Relaxed surfaces of LaNiGe2 (Cmcm)

Miller indices refer to the conventional cell with roughly a = 4.3 Å, b = 16.9 Å, c = 4.2 Å. A slab's termination, or an adsorbate's site, needn't be the most stable one. Unless it was free, the lattice is the bulk crystal's, which may come from another functional.

A (010) slab (4 Ge, 2 La and 2 Ni atoms), relaxed in RPBE:
8
Lattice="4.3121 0 0 0 4.3741 0 0 0 22.7204" pbc="T T F"
Ge 1.078 0 7.979
La 3.234 2.187 8.784
Ni 1.078 0 10.314
Ge 1.078 2.187 11.349
Ge 3.234 0 11.371
Ni 3.234 2.187 12.406
La 1.078 0 13.936
Ge 3.234 2.187 14.741

A (010) slab with H added as an adsorbate (8 Ge, 1 H, 4 La and 4 Ni atoms), relaxed in RPBE with the first 10 atoms held:
17
Lattice="4.3121 4.3741 0 -4.3121 4.3741 0 0 0 22.7204" pbc="T T F"
Ge -3.234 4.374 6.729
Ge 1.078 4.374 6.729
La -1.078 2.187 7.534
La -1.078 6.561 7.534
Ni -3.234 4.374 9.064
Ni 1.078 4.374 9.064
Ge 1.078 2.187 10.099
Ge -1.078 4.374 10.121
Ge 3.234 4.374 10.121
Ge 1.078 6.561 10.099
Ni -1.078 6.562 11.148
Ni -1.078 2.183 11.152
La -3.288 4.377 12.686
La 1.132 4.377 12.686
Ge -1.078 2.287 13.48
Ge -1.078 6.439 13.523
H 3.234 3.735 13.919

A (010) slab with H added as an adsorbate (8 Ge, 1 H, 4 La and 4 Ni atoms), relaxed in RPBE with the first 10 atoms held:
17
Lattice="4.3121 4.3741 0 -4.3121 4.3741 0 0 0 22.7204" pbc="T T F"
Ge -3.234 4.374 6.729
Ge 1.078 4.374 6.729
La -1.078 2.187 7.534
La -1.078 6.561 7.534
Ni -3.234 4.374 9.064
Ni 1.078 4.374 9.064
Ge 1.078 2.187 10.099
Ge -1.078 4.374 10.121
Ge 3.234 4.374 10.121
Ge 1.078 6.561 10.099
Ni -1.085 2.187 11.158
Ni -1.071 6.561 11.158
La -3.234 4.365 12.683
La 1.078 4.383 12.683
Ge -1.096 2.187 13.507
Ge -1.06 6.561 13.507
H 1.078 6.561 13.775

A (010) slab with H added as an adsorbate (8 Ge, 1 H, 4 La and 4 Ni atoms), relaxed in RPBE with the first 10 atoms held:
17
Lattice="4.3121 4.3741 0 -4.3121 4.3741 0 0 0 22.7204" pbc="T T F"
Ge -3.234 4.374 6.729
Ge 1.078 4.374 6.729
La -1.078 2.187 7.534
La -1.078 6.561 7.534
Ni -3.234 4.374 9.064
Ni 1.078 4.374 9.064
Ge 1.078 2.187 10.099
Ge -1.078 4.374 10.121
Ge 3.234 4.374 10.121
Ge 1.078 6.561 10.099
Ni -1.078 2.187 11.162
Ni -1.078 6.561 11.271
La -3.234 4.374 12.629
La 1.078 4.374 12.629
Ge -1.078 2.187 13.497
Ge -1.078 6.561 13.638
H -1.078 6.561 15.21

A (010) slab with CO added as an adsorbate (1 C, 8 Ge, 4 La, 4 Ni and 1 O atoms), relaxed in RPBE with the first 10 atoms held:
18
Lattice="4.3121 4.3741 0 -4.3121 4.3741 0 0 0 22.7204" pbc="T T F"
Ge -3.234 4.374 6.729
Ge 1.078 4.374 6.729
La -1.078 2.187 7.534
La -1.078 6.561 7.534
Ni -3.234 4.374 9.064
Ni 1.078 4.374 9.064
Ge 1.078 2.187 10.099
Ge -1.078 4.374 10.121
Ge 3.234 4.374 10.121
Ge 1.078 6.561 10.099
Ni -1.078 2.187 11.165
Ni -1.078 6.561 11.165
La -3.234 4.373 12.727
La 1.078 4.375 12.706
Ge -1.077 2.187 13.507
Ge -1.079 6.561 13.507
C -3.234 4.378 15.421
O -3.234 4.381 16.568

A (010) slab with CO added as an adsorbate (1 C, 8 Ge, 4 La, 4 Ni and 1 O atoms), relaxed in RPBE with the first 10 atoms held:
18
Lattice="4.3121 4.3741 0 -4.3121 4.3741 0 0 0 22.7204" pbc="T T F"
Ge -3.234 4.374 6.729
Ge 1.078 4.374 6.729
La -1.078 2.187 7.534
La -1.078 6.561 7.534
Ni -3.234 4.374 9.064
Ni 1.078 4.374 9.064
Ge 1.078 2.187 10.099
Ge -1.078 4.374 10.121
Ge 3.234 4.374 10.121
Ge 1.078 6.561 10.099
Ni -1.043 2.187 11.168
Ni -1.11 6.561 11.165
La -3.237 4.321 12.635
La 1.075 4.427 12.635
Ge -1.039 2.187 13.537
Ge -1.132 6.561 13.528
C 1.042 2.187 14.486
O 1.059 2.187 15.686
